Relaxed structures from a DFT study of a C vacancy near the interface of SiO2 on the polar faces of 4H-SiC

They can include metastable forms and reference structures, such as a clean host or a free molecule. Learned potentials proposed many of the starting structures, and made any amorphous part.

A periodic cell (C90H8O63Si120), relaxed in r2SCAN:
281
Lattice="11.0972 0 0 -0.4268 11.089 0 -0.8096 0.6209 25.9901" pbc="T T T"
C 4.036 4.625 0.499
C 4.906 1.621 0.64
C 3.143 7.613 0.62
C 7.929 1.031 0.74
C 1.859 2.372 0.746
C 0.944 5.291 0.719
C 6.131 6.849 0.696
C 8.241 9.021 0.704
C 2.287 10.547 0.744
C 10.818 0.101 0.752
C 9.985 3.04 0.78
C 7.001 3.872 0.789
C 9.151 6.053 0.809
C 0.147 8.277 0.788
C 5.274 9.804 0.776
Si 3.601 2.889 1.223
Si 2.728 5.841 1.163
Si 5.71 5.118 1.296
Si 4.851 8.071 1.324
Si 1.861 8.804 1.324
Si 6.997 10.314 1.279
Si 1.427 0.65 1.361
Si 6.562 2.156 1.362
Si 0.579 3.569 1.373
Si 8.708 4.303 1.39
Si -0.257 6.573 1.424
Si 7.824 7.31 1.35
Si 9.95 9.49 1.37
Si 4.003 11.03 1.351
Si 9.602 1.354 1.489
C 3.597 2.888 3.149
C 2.728 5.829 3.121
C 1.431 0.657 3.238
C 5.702 5.1 3.199
C 7.846 7.309 3.233
C 4.854 8.059 3.204
C 1.865 8.787 3.209
C 6.991 10.307 3.21
C 3.993 11.02 3.23
C 9.568 1.377 3.324
C 6.557 2.127 3.257
C 0.595 3.6 3.253
C 8.706 4.34 3.263
C -0.254 6.558 3.277
C 9.964 9.512 3.252
Si 3.145 1.171 3.828
Si 5.282 3.376 3.849
Si 2.321 4.111 3.817
Si 4.426 6.334 3.825
Si 1.467 7.052 3.835
Si 6.563 8.562 3.84
Si 3.569 9.283 3.834
Si 6.107 0.408 3.9
Si 0.177 1.888 3.904
Si 8.265 2.617 3.895
Si 10.418 4.83 3.885
Si 7.413 5.584 3.856
Si 9.554 7.793 3.882
Si 0.586 10.015 3.862
Si 8.691 10.744 3.9
C 3.118 1.179 5.713
C 2.338 4.107 5.737
C 7.426 5.59 5.749
C 4.442 6.345 5.737
C 1.464 7.037 5.727
C 6.567 8.564 5.742
C 3.554 9.25 5.707
C 6.06 0.387 5.845
C 0.161 1.899 5.774
C 8.26 2.615 5.777
C 5.294 3.374 5.753
C 10.422 4.834 5.765
C 9.564 7.799 5.766
C 0.593 10.019 5.757
C 8.686 10.754 5.781
Si 1.433 0.675 6.37
Si 9.555 1.394 6.386
Si 6.549 2.123 6.405
Si 3.607 2.86 6.39
Si 0.63 3.621 6.375
Si 8.709 4.35 6.376
Si 5.716 5.11 6.367
Si 2.754 5.829 6.378
Si -0.238 6.562 6.366
Si 7.846 7.326 6.366
Si 4.861 8.085 6.373
Si 1.868 8.755 6.354
Si 9.984 9.527 6.392
Si 6.976 10.277 6.418
Si 3.82 10.953 6.422
C -0.209 6.579 8.243
C 7.864 7.347 8.244
C 1.894 8.756 8.24
C 1.462 0.684 8.255
C 9.604 1.405 8.259
C 6.627 2.151 8.283
C 3.672 2.78 8.298
C 0.672 3.629 8.254
C 8.746 4.367 8.254
C 5.732 5.14 8.254
C 2.786 5.823 8.277
C 4.873 8.187 8.277
C 10.018 9.538 8.276
C 7.054 10.309 8.304
Si 2.368 10.523 8.686
Si 9.17 6.122 8.832
Si 7.921 0.944 8.931
Si 1.94 2.387 8.917
Si 10.065 3.117 8.854
Si 7.013 3.885 8.856
Si 4.064 4.57 8.925
Si 1.071 5.35 8.907
Si 6.16 6.889 8.9
Si 3.206 7.576 8.908
Si 0.2 8.3 8.892
Si 8.313 9.055 8.916
Si -0.65 11.266 8.904
Si 5.361 9.966 9.023
Si 5.027 1.548 9.052
C 10.082 3.108 10.716
C 7.018 3.868 10.706
C 9.188 6.135 10.682
C 2.415 10.55 10.687
C 7.916 0.939 10.845
C 1.944 2.423 10.822
C 4.068 4.615 10.83
C 1.079 5.355 10.817
C 6.19 6.848 10.796
C 3.228 7.576 10.812
C 0.227 8.311 10.781
C 8.329 9.059 10.81
C -0.629 11.282 10.794
C 4.934 1.68 10.945
C 5.363 9.797 10.893
Si 8.766 4.37 11.118
Si 1.53 0.681 11.367
Si 5.799 5.107 11.404
Si -0.226 6.578 11.398
Si 7.909 7.314 11.403
Si 1.945 8.827 11.37
Si 10.05 9.554 11.401
Si 9.629 1.437 11.462
Si 6.658 2.188 11.495
Si 3.633 2.918 11.521
Si 0.638 3.633 11.455
Si 2.793 5.855 11.453
Si 4.931 8.071 11.483
Si 7.07 10.296 11.478
Si 4.064 11.015 11.497
C 8.774 4.351 12.843
C 1.525 0.683 13.239
C 5.847 5.095 13.288
C -0.25 6.551 13.301
C 7.933 7.285 13.3
C 1.92 8.824 13.258
C 10.052 9.571 13.271
C 9.625 1.464 13.439
C 6.664 2.192 13.422
C 0.6 3.638 13.408
C 2.815 5.873 13.361
C 4.949 8.065 13.426
C 7.061 10.296 13.361
C 4.048 10.992 13.415
C 3.612 2.937 13.481
Si 7.672 5.451 13.818
Si 8.401 2.894 13.909
Si 10.235 4.809 13.862
Si 4.581 6.311 13.94
Si 1.458 7.1 13.879
Si 9.631 7.83 13.86
Si 0.658 10.059 13.872
Si 6.201 0.439 13.986
Si 3.196 1.159 13.971
Si 0.269 1.882 13.981
Si 5.38 3.427 13.985
Si 6.694 8.539 13.985
Si 3.584 9.23 14.038
Si 8.772 10.791 13.952
Si 2.275 4.211 14.051
C 8.766 4.425 15.169
H 1.305 7.203 15.325
O 9.573 7.96 15.493
O 0.71 10.22 15.521
O 6.061 0.433 15.6
O 2.984 1.039 15.603
O 0.462 1.663 15.643
O 5.534 3.638 15.618
O 4.803 6.173 15.572
O 7.022 8.576 15.618
O 8.78 10.532 15.585
O 2.002 4.499 15.665
O 3.333 8.949 15.653
Si 8.522 9.02 16.149
Si 1.557 0.55 16.222
H 8.752 4.469 16.255
Si 5.195 4.925 16.543
H 10.403 1.759 17.093
Si 2.404 5.141 17.107
O 2.445 6.757 17.102
Si 3.083 8.253 17.114
Si 6.226 0.756 17.159
O 7.452 1.794 17.317
O 3.884 4.575 17.423
O 6.279 5.294 17.678
O 8.778 8.965 17.718
O 4.888 1.465 17.757
O 4.547 8.188 17.785
O 1.228 11.507 17.825
O 6.088 10.416 17.882
O 10.02 1.537 17.953
O 2.092 9.111 18.067
O 1.501 4.585 18.331
Si 8.609 2.158 18.387
O 8.724 3.779 18.527
Si 5.583 9.072 18.64
O 8.953 6.484 18.704
Si 8.396 7.991 18.946
Si 1.477 10.329 18.941
O 6.784 8.071 19.045
Si 4.557 2.221 19.157
O 2.993 2.606 19.287
Si 5.885 5.046 19.273
O 5.489 3.49 19.429
Si 8.704 5.082 19.493
Si 1.879 3.706 19.657
H 4.834 5.941 19.747
O 0.062 10.023 19.652
O 8.157 1.449 19.773
O 4.85 9.553 19.984
O 0.523 2.998 20.195
O 7.232 5.237 20.152
O 2.503 10.673 20.169
O 4.968 1.165 20.301
O 9.047 8.589 20.285
O 9.804 4.874 20.65
Si 4.055 10.765 20.673
Si 10.089 9.698 20.821
O 2.425 4.658 20.881
Si 8.66 1.167 21.278
Si -0.52 3.601 21.296
O 9.249 10.99 21.314
O 9.513 2.478 21.725
O 1.028 6.697 21.752
O -0.237 9.029 22.08
O 7.341 0.931 22.21
Si 1.638 5.251 22.177
O 4.511 10.662 22.225
O 0.405 4.212 22.501
Si 0.17 7.633 22.758
Si 5.61 11.525 23.066
O 9.937 6.794 23.199
O 2.518 5.521 23.508
O 5.203 1.574 23.821
O 8.805 4.451 24.095
O 1.115 7.901 24.052
O 4.075 3.693 24.219
O 9.724 2.02 24.31
O 5.066 5.977 24.311
O 3.912 8.167 24.266
O 6.65 8.244 24.279
O 2.358 10.101 24.323
O 8.685 10.359 24.333
O 6.14 10.656 24.308
O -0.028 11.238 24.322
O 2.604 1.569 24.357
Si 9.56 5.87 24.466
Si 3.66 5.171 24.606
Si 4.054 2.196 24.745
Si 5.298 7.502 24.819
Si 2.416 8.547 24.762
Si 7.287 9.666 24.839
Si 1.473 11.308 24.892
Si 9.603 11.616 24.88
Si 8.764 3.114 25.043
O 7.409 2.136 25.33
O -0.122 5.657 25.279
O 8.513 6.75 25.349
H 0.969 3.009 25.64
H 6.218 4.469 25.684
H -0.692 8.851 25.683
H 4.442 10.438 25.674

A periodic cell (C90H8O63Si120, charge +1, net moment 1 μB), relaxed in r2SCAN:
281
Lattice="11.0972 0 0 -0.4268 11.089 0 -0.8096 0.6209 25.9901" pbc="T T T"
C 4.049 4.629 0.498
C 4.918 1.627 0.638
C 3.157 7.617 0.618
C 7.946 1.034 0.732
C 1.872 2.376 0.748
C 0.958 5.294 0.718
C 6.145 6.854 0.693
C 8.259 9.022 0.698
C 2.302 10.552 0.744
C 10.834 0.104 0.753
C 9.999 3.043 0.779
C 7.017 3.879 0.778
C 9.168 6.058 0.807
C 0.164 8.281 0.79
C 5.289 9.808 0.774
Si 3.613 2.893 1.216
Si 2.741 5.845 1.157
Si 6.579 2.164 1.343
Si 5.724 5.122 1.285
Si 7.839 7.314 1.342
Si 4.865 8.075 1.315
Si 1.878 8.809 1.321
Si 7.017 10.316 1.261
Si 4.018 11.035 1.341
Si 1.442 0.653 1.358
Si 0.592 3.572 1.37
Si 8.724 4.308 1.382
Si -0.241 6.577 1.422
Si 9.966 9.493 1.364
Si 9.619 1.357 1.484
C 2.74 5.834 3.121
C 1.45 0.661 3.245
C 6.576 2.138 3.242
C 3.609 2.893 3.152
C 5.716 5.104 3.193
C 7.862 7.312 3.23
C 4.868 8.062 3.205
C 1.884 8.794 3.215
C 7.014 10.307 3.195
C 4.014 11.025 3.229
C 9.586 1.381 3.324
C 0.608 3.603 3.255
C 8.721 4.347 3.26
C -0.237 6.563 3.28
C 9.982 9.515 3.251
Si 3.163 1.176 3.821
Si 5.297 3.381 3.836
Si 2.33 4.117 3.812
Si 7.427 5.587 3.848
Si 4.437 6.334 3.815
Si 1.482 7.059 3.835
Si 6.579 8.563 3.827
Si 3.587 9.288 3.826
Si 6.142 0.418 3.857
Si 0.194 1.891 3.905
Si 8.283 2.623 3.885
Si 10.432 4.835 3.882
Si 9.569 7.796 3.878
Si 0.601 10.018 3.861
Si 8.71 10.746 3.89
C 3.15 1.178 5.734
C 5.304 3.377 5.746
C 2.342 4.114 5.735
C 7.435 5.592 5.745
C 4.449 6.342 5.73
C 1.48 7.055 5.737
C 6.579 8.563 5.735
C 3.58 9.267 5.725
C 6.118 0.402 5.795
C 0.183 1.895 5.784
C 8.278 2.621 5.772
C 10.434 4.84 5.766
C 9.575 7.802 5.766
C 0.608 10.023 5.763
C 8.704 10.753 5.778
Si 3.939 10.986 6.305
Si 1.456 0.667 6.379
Si 9.568 1.393 6.383
Si 6.568 2.135 6.383
Si 3.614 2.881 6.382
Si 0.635 3.624 6.376
Si 8.72 4.355 6.371
Si 5.725 5.111 6.359
Si 2.759 5.835 6.376
Si -0.227 6.569 6.365
Si 7.858 7.324 6.359
Si 4.879 8.069 6.361
Si 1.883 8.775 6.363
Si 9.996 9.527 6.389
Si 6.998 10.272 6.395
C 5.729 5.128 8.249
C -0.208 6.583 8.245
C 7.863 7.342 8.24
C 1.489 0.681 8.27
C 9.593 1.398 8.259
C 6.601 2.133 8.27
C 3.643 2.829 8.291
C 0.659 3.629 8.258
C 8.739 4.362 8.251
C 2.773 5.831 8.279
C 4.874 8.129 8.268
C 1.912 8.781 8.257
C 10.014 9.541 8.278
C 7.02 10.304 8.29
Si 9.168 6.119 8.834
Si 2.311 10.509 8.846
Si 7.901 0.934 8.933
Si 1.923 2.403 8.931
Si 10.053 3.114 8.858
Si 7.006 3.879 8.853
Si 4.052 4.597 8.93
Si 1.061 5.349 8.915
Si 6.17 6.857 8.902
Si 3.197 7.563 8.921
Si 0.194 8.301 8.903
Si 8.305 9.048 8.916
Si -0.658 11.266 8.913
Si 4.96 1.667 9.033
Si 5.363 9.823 8.993
C 10.067 3.105 10.718
C 7.002 3.861 10.701
C 9.175 6.131 10.682
C 2.375 10.54 10.75
C 7.899 0.934 10.84
C 1.927 2.421 10.832
C 4.053 4.615 10.833
C 1.065 5.352 10.823
C 6.178 6.842 10.795
C 3.21 7.572 10.821
C 0.212 8.307 10.789
C 8.312 9.056 10.806
C -0.646 11.282 10.8
C 4.908 1.672 10.92
C 5.333 9.794 10.862
Si 8.751 4.367 11.121
Si 1.497 0.689 11.401
Si 5.786 5.102 11.409
Si -0.242 6.571 11.409
Si 7.897 7.309 11.407
Si 1.92 8.807 11.409
Si 10.033 9.552 11.409
Si 9.611 1.437 11.47
Si 6.642 2.183 11.49
Si 3.61 2.92 11.53
Si 0.618 3.633 11.468
Si 2.777 5.85 11.467
Si 4.913 8.06 11.489
Si 7.052 10.294 11.471
Si 4.044 11.011 11.506
C 8.756 4.348 12.844
C 1.503 0.683 13.258
C 5.832 5.091 13.287
C -0.268 6.546 13.308
C 7.917 7.281 13.3
C 1.899 8.815 13.282
C 10.034 9.568 13.275
C 7.04 10.291 13.35
C 9.605 1.461 13.442
C 6.643 2.188 13.413
C 0.582 3.635 13.416
C 2.799 5.87 13.37
C 4.934 8.063 13.422
C 4.035 10.989 13.412
C 3.597 2.933 13.482
Si 7.654 5.448 13.821
Si 8.38 2.891 13.91
Si 10.215 4.805 13.87
Si 4.568 6.307 13.946
Si 1.439 7.09 13.901
Si 9.613 7.826 13.867
Si 0.637 10.056 13.89
Si 6.186 0.437 13.989
Si 3.18 1.157 13.979
Si 0.248 1.882 13.999
Si 5.365 3.425 13.989
Si 6.679 8.535 13.986
Si 3.57 9.225 14.049
Si 8.751 10.787 13.953
Si 2.258 4.208 14.063
C 8.743 4.422 15.17
H 1.281 7.185 15.347
O 9.555 7.959 15.496
O 0.689 10.221 15.534
O 6.054 0.434 15.599
O 2.973 1.031 15.606
O 5.524 3.637 15.616
O 4.802 6.172 15.572
O 7.005 8.575 15.615
O 8.755 10.529 15.582
O 0.452 1.667 15.655
O 1.99 4.495 15.672
O 3.328 8.946 15.658
Si 1.546 0.551 16.238
Si 8.503 9.019 16.156
H 8.725 4.464 16.256
Si 5.19 4.923 16.549
H 10.406 1.774 17.113
Si 2.396 5.139 17.117
O 2.44 6.755 17.102
Si 3.08 8.25 17.126
Si 6.223 0.752 17.165
O 7.451 1.789 17.313
O 3.877 4.572 17.42
O 6.276 5.291 17.677
O 8.766 8.967 17.721
O 4.886 1.461 17.759
O 4.546 8.182 17.787
O 1.226 11.51 17.835
O 6.084 10.408 17.877
O 10.013 1.529 17.961
O 2.09 9.114 18.07
O 1.495 4.581 18.337
Si 8.603 2.158 18.39
O 8.723 3.779 18.518
Si 5.58 9.068 18.646
O 8.951 6.485 18.701
Si 8.393 7.989 18.953
Si 1.475 10.329 18.951
O 6.78 8.067 19.051
Si 4.556 2.219 19.16
O 2.993 2.603 19.286
Si 5.887 5.044 19.276
O 5.49 3.488 19.425
Si 8.707 5.08 19.489
O 0.057 10.019 19.65
Si 1.879 3.701 19.663
H 4.835 5.939 19.748
O 8.148 1.454 19.776
O 4.844 9.552 19.985
O 0.526 2.991 20.203
O 7.236 5.233 20.151
O 2.499 10.671 20.178
O 4.967 1.162 20.304
O 9.045 8.587 20.29
O 9.81 4.872 20.643
Si 4.053 10.763 20.679
Si 10.087 9.699 20.822
O 2.429 4.654 20.884
Si 8.66 1.17 21.278
Si -0.519 3.601 21.297
O 9.248 10.993 21.312
O 9.511 2.481 21.728
O 1.04 6.703 21.751
O -0.233 9.036 22.081
O 7.344 0.93 22.214
Si 1.641 5.253 22.175
O 4.513 10.66 22.23
O 0.404 4.22 22.502
Si 0.181 7.64 22.753
Si 5.616 11.521 23.066
O 9.951 6.799 23.198
O 2.521 5.522 23.509
O 5.213 1.569 23.83
O 8.815 4.459 24.097
O 1.125 7.91 24.05
O 4.091 3.697 24.217
O 9.748 2.028 24.312
O 5.077 5.98 24.31
O 3.926 8.173 24.264
O 6.668 8.241 24.275
O 2.378 10.108 24.326
O 8.698 10.365 24.33
O 6.149 10.653 24.311
O -0.015 11.234 24.323
O 2.61 1.578 24.359
Si 9.576 5.875 24.462
Si 3.669 5.175 24.598
Si 4.063 2.2 24.738
Si 5.312 7.505 24.811
Si 2.429 8.552 24.754
Si 7.303 9.666 24.83
Si 1.486 11.312 24.888
Si 9.618 11.62 24.875
Si 8.781 3.119 25.038
O 7.428 2.137 25.326
O -0.108 5.655 25.28
O 8.537 6.761 25.351
H 0.981 3.011 25.642
H 6.237 4.483 25.673
H -0.67 8.853 25.685
H 4.453 10.44 25.671

A periodic cell (C90H8O63Si120, charge +1, net moment 1 μB), relaxed in r2SCAN:
281
Lattice="11.0972 0 0 -0.4268 11.089 0 -0.8096 0.6209 25.9901" pbc="T T T"
C 4.067 4.62 0.501
C 4.937 1.623 0.639
C 3.177 7.609 0.615
C 7.969 1.027 0.725
C 0.978 5.287 0.719
C 6.167 6.847 0.687
C 8.284 9.012 0.688
C 2.324 10.546 0.748
C 10.859 0.099 0.757
C 1.893 2.369 0.756
C 10.021 3.038 0.778
C 7.041 3.876 0.766
C 9.191 6.052 0.807
C 0.188 8.273 0.79
C 5.311 9.801 0.769
Si 3.632 2.884 1.226
Si 2.76 5.838 1.157
Si 7.043 10.306 1.248
Si 6.603 2.162 1.33
Si 5.745 5.115 1.279
Si 7.861 7.306 1.336
Si 4.886 8.068 1.31
Si 1.9 8.802 1.322
Si 4.04 11.029 1.34
Si 1.468 0.647 1.369
Si 0.611 3.566 1.374
Si 8.745 4.303 1.379
Si -0.219 6.571 1.425
Si 9.99 9.485 1.361
Si 9.641 1.352 1.484
C 2.755 5.827 3.121
C 6.601 2.139 3.224
C 3.626 2.88 3.167
C 5.736 5.095 3.186
C 7.883 7.304 3.224
C 4.889 8.052 3.199
C 1.908 8.789 3.216
C 10.009 9.507 3.249
C 7.046 10.295 3.175
C 4.045 11.017 3.228
C 1.48 0.655 3.262
C 9.61 1.377 3.325
C 0.625 3.596 3.259
C 8.741 4.342 3.258
C -0.215 6.558 3.283
Si 6.187 0.415 3.824
Si 3.2 1.157 3.848
Si 5.317 3.373 3.832
Si 2.345 4.111 3.816
Si 7.444 5.581 3.843
Si 4.454 6.322 3.807
Si 1.502 7.058 3.841
Si 6.6 8.555 3.816
Si 3.613 9.28 3.823
Si 0.218 1.884 3.914
Si 8.303 2.619 3.882
Si 10.45 4.832 3.885
Si 9.588 7.792 3.876
Si 0.626 10.012 3.867
Si 8.737 10.738 3.882
C 6.199 0.403 5.728
C 5.316 3.365 5.742
C 2.348 4.107 5.736
C 7.444 5.585 5.741
C 4.458 6.321 5.717
C 1.498 7.066 5.748
C 6.596 8.553 5.723
C 3.612 9.256 5.722
C 3.215 1.136 5.794
C 0.211 1.887 5.795
C 8.294 2.619 5.774
C 10.444 4.841 5.77
C 9.589 7.8 5.764
C 0.63 10.02 5.77
C 8.737 10.746 5.768
Si 4.894 8.037 6.344
Si 4.094 10.946 6.297
Si 1.489 0.655 6.401
Si 9.583 1.387 6.382
Si 6.579 2.124 6.375
Si 3.622 2.88 6.389
Si 0.64 3.623 6.381
Si 8.727 4.352 6.37
Si 5.733 5.098 6.354
Si 2.765 5.833 6.377
Si -0.214 6.573 6.368
Si 7.87 7.317 6.352
Si 1.913 8.794 6.378
Si 10.017 9.523 6.39
Si 7.035 10.263 6.371
C 5.718 5.11 8.244
C -0.207 6.6 8.248
C 7.86 7.335 8.233
C 4.878 8.054 8.245
C 1.483 0.693 8.293
C 9.569 1.396 8.259
C 6.526 2.086 8.269
C 3.592 2.897 8.292
C 0.63 3.641 8.263
C 8.714 4.352 8.251
C 2.752 5.852 8.28
C 1.948 8.851 8.279
C 10.012 9.545 8.279
C 7.013 10.29 8.266
Si 6.971 3.85 8.848
Si 9.16 6.118 8.831
Si 7.864 0.922 8.925
Si 1.89 2.427 8.94
Si 10.028 3.114 8.859
Si 4.027 4.626 8.931
Si 1.046 5.358 8.918
Si 6.17 6.828 8.892
Si 3.185 7.574 8.922
Si 0.204 8.324 8.909
Si 8.298 9.042 8.907
Si 5.332 9.752 8.867
Si -0.675 11.272 8.92
Si 4.815 1.693 9.034
Si 2.313 10.587 8.979
C 10.041 3.107 10.72
C 6.975 3.859 10.696
C 9.154 6.132 10.679
C 7.868 0.938 10.83
C 1.898 2.427 10.844
C 4.027 4.625 10.835
C 1.042 5.357 10.828
C 6.157 6.844 10.785
C 3.182 7.58 10.823
C 0.189 8.312 10.795
C 8.286 9.058 10.796
C 5.283 9.814 10.782
C 2.318 10.543 10.835
C -0.676 11.289 10.807
C 4.868 1.68 10.922
Si 8.724 4.368 11.117
Si 1.455 0.701 11.436
Si 5.761 5.106 11.405
Si -0.267 6.574 11.41
Si 7.874 7.311 11.399
Si 1.887 8.804 11.44
Si 10.005 9.557 11.41
Si 7.011 10.298 11.436
Si 9.579 1.442 11.469
Si 6.607 2.184 11.482
Si 3.58 2.93 11.54
Si 0.59 3.639 11.475
Si 2.752 5.858 11.472
Si 4.886 8.073 11.46
Si 4.013 11.018 11.509
C 8.728 4.352 12.841
C 1.467 0.693 13.284
C 5.806 5.095 13.281
C -0.296 6.55 13.31
C 7.89 7.285 13.291
C 1.868 8.811 13.308
C 10.006 9.572 13.275
C 7.005 10.291 13.323
C 9.575 1.466 13.444
C 6.614 2.191 13.406
C 0.553 3.642 13.425
C 2.772 5.875 13.375
C 4.909 8.073 13.401
C 4.013 10.992 13.415
C 3.57 2.939 13.489
Si 7.627 5.453 13.816
Si 8.349 2.896 13.907
Si 10.184 4.81 13.871
Si 4.545 6.315 13.936
Si 1.408 7.087 13.918
Si 9.584 7.83 13.864
Si 0.606 10.059 13.906
Si 8.716 10.79 13.941
Si 6.162 0.44 13.985
Si 3.154 1.161 13.986
Si 0.215 1.89 14.016
Si 5.34 3.43 13.987
Si 6.651 8.54 13.971
Si 2.232 4.214 14.07
Si 3.547 9.227 14.05
C 8.71 4.427 15.168
H 1.244 7.165 15.363
O 9.522 7.963 15.492
O 0.657 10.228 15.55
O 6.051 0.436 15.596
O 2.951 1.032 15.613
O 5.508 3.648 15.613
O 4.787 6.185 15.563
O 6.972 8.578 15.601
O 8.712 10.532 15.57
O 0.426 1.677 15.671
O 1.971 4.501 15.68
O 3.321 8.948 15.661
Si 8.468 9.022 16.149
Si 1.522 0.558 16.247
H 8.69 4.469 16.253
Si 5.178 4.938 16.542
H 10.404 1.786 17.122
Si 2.384 5.148 17.121
O 2.427 6.764 17.107
Si 3.074 8.256 17.13
Si 6.218 0.75 17.162
O 7.443 1.79 17.317
O 3.868 4.586 17.417
O 6.267 5.306 17.669
O 8.738 8.971 17.713
O 1.642 0.431 17.844
O 4.878 1.455 17.756
O 4.54 8.181 17.79
O 6.08 10.406 17.873
O 10.006 1.534 17.966
O 2.091 9.127 18.074
O 1.489 4.59 18.346
Si 8.595 2.162 18.392
O 8.714 3.785 18.514
Si 5.572 9.069 18.648
O 8.946 6.491 18.701
Si 8.382 7.994 18.951
Si 1.472 10.338 18.957
O 6.77 8.068 19.06
Si 4.554 2.221 19.154
O 2.99 2.608 19.28
Si 5.881 5.049 19.268
O 5.49 3.49 19.408
Si 8.701 5.085 19.486
Si 1.879 3.704 19.665
H 4.827 5.938 19.745
O 0.055 10.02 19.65
O 8.144 1.46 19.781
O 4.835 9.56 19.983
O 7.229 5.238 20.145
O 0.526 2.994 20.206
O 2.494 10.684 20.185
O 4.965 1.171 20.304
O 9.039 8.596 20.284
O 9.805 4.875 20.64
Si 4.05 10.773 20.68
Si 10.085 9.701 20.821
O 2.435 4.651 20.888
Si 8.663 1.175 21.28
Si -0.521 3.608 21.297
O 9.251 10.998 21.313
O 9.512 2.486 21.732
O 1.055 6.706 21.75
O -0.233 9.035 22.078
O 7.349 0.932 22.217
Si 1.648 5.254 22.177
O 4.515 10.668 22.23
O 0.404 4.229 22.501
Si 0.194 7.643 22.751
Si 5.625 11.517 23.069
O 9.968 6.796 23.199
O 2.528 5.519 23.513
O 5.231 1.562 23.845
O 1.14 7.917 24.046
O 8.838 4.453 24.096
O 4.1 3.691 24.214
O 9.782 2.025 24.314
O 5.087 5.973 24.306
O 3.944 8.167 24.26
O 6.688 8.23 24.268
O 2.403 10.107 24.331
O 8.716 10.367 24.326
O 6.164 10.638 24.303
O 0.006 11.219 24.326
O 2.622 1.575 24.361
Si 9.599 5.87 24.462
Si 3.68 5.169 24.597
Si 4.074 2.197 24.742
Si 5.33 7.498 24.805
Si 2.448 8.549 24.752
Si 7.324 9.656 24.821
Si 1.506 11.306 24.891
Si 9.641 11.616 24.876
Si 8.81 3.113 25.036
O 7.46 2.127 25.32
O -0.087 5.651 25.281
O 8.559 6.755 25.351
H 1.002 3.001 25.651
H 6.265 4.488 25.661
H -0.644 8.843 25.685
H 4.469 10.434 25.666
